Relaxed point defects in InP (P63mc)

Each is one defect in a periodic cell, named by the atoms that it adds and removes. Nearby atoms may have rearranged, and its site needn't be the most stable one. Unless it was free, the lattice is the bulk crystal's, which may come from another functional.

One interstitial Zn atom (In48P48Zn, charge +1, atomic moments summing to 0.5 μB), relaxed in r2SCAN+rVV10:
97
Lattice="0 0 13.6392 12.4652 7.1968 0 0 14.3935 0" pbc="T T T"
Zn 0.01 14.396 1.716
P 0.009 2.374 2.547
P 4.198 2.422 2.536
P 2.093 5.992 2.546
P 6.248 6.013 2.545
P 0.006 9.552 2.537
P 4.147 9.599 2.545
P 8.277 9.621 2.537
P 2.061 13.211 2.547
P 6.236 13.208 2.545
P 10.388 13.182 2.546
P 8.332 16.795 2.545
P 10.424 20.409 2.548
In 0.007 4.836 3.43
In 4.174 4.813 3.412
In 8.288 4.784 3.428
In 2.087 8.382 3.415
In 6.217 8.404 3.414
In 4.193 11.979 3.43
In 8.302 12.009 3.416
In 6.255 15.601 3.412
In 10.387 15.574 3.413
In 2.176 1.255 3.485
In 10.301 8.456 3.481
In 0.009 11.888 3.483
P 0 4.797 5.972
P 4.154 4.796 5.958
P 2.079 8.391 5.96
P 6.228 8.392 5.959
P 10.378 8.398 6.003
P -0.001 11.981 6.004
P 4.157 11.99 5.972
P 8.308 11.993 5.961
P 2.084 15.594 6.006
P 6.233 15.588 5.959
P 10.384 15.587 5.959
P 8.308 19.187 5.972
In -0.001 2.408 6.833
In 2.083 5.996 6.82
In 6.227 5.997 6.818
In -0.001 9.566 6.832
In 4.154 9.587 6.82
In 8.288 9.603 6.832
In 2.088 13.183 6.834
In 6.237 13.194 6.821
In 10.382 13.192 6.819
In 4.176 16.801 6.83
In 8.31 16.783 6.818
In 10.377 20.381 6.833
P 0.005 2.403 9.38
P 4.173 2.408 9.375
P 2.089 5.998 9.369
P 6.237 6.004 9.367
P 0.006 9.587 9.377
P 4.157 9.593 9.368
P 8.307 9.604 9.377
P 2.086 13.195 9.381
P 6.24 13.201 9.369
P 10.389 13.194 9.368
P 8.32 16.791 9.367
P 10.391 20.391 9.381
In 2.093 1.208 10.209
In 0.004 4.809 10.213
In 4.163 4.805 10.226
In 8.304 4.794 10.212
In 2.084 8.392 10.226
In 6.231 8.399 10.224
In 10.383 8.402 10.215
In 0.003 11.986 10.214
In 4.168 11.991 10.213
In 8.311 12.002 10.226
In 6.243 15.595 10.226
In 10.389 15.589 10.224
P 4.151 4.797 12.78
P 2.077 8.389 12.778
P 6.226 8.39 12.776
P 10.372 8.398 12.774
P 4.181 11.971 12.769
P 8.307 11.993 12.778
P 12.461 12.023 12.77
P 2.092 15.598 12.766
P 6.234 15.585 12.779
P 10.381 15.586 12.777
P 8.275 19.169 12.767
P 12.461 19.174 12.773
In 0.001 2.43 13.566
In 2.083 5.997 13.635
In 6.222 5.999 13.634
In 4.153 9.579 13.634
In 8.296 9.597 13.62
In 2.108 13.174 13.567
In 6.239 13.192 13.634
In 10.376 13.194 13.635
In 4.168 16.795 13.619
In 8.309 16.777 13.633
In 12.463 16.774 13.619
In 10.349 20.365 13.57
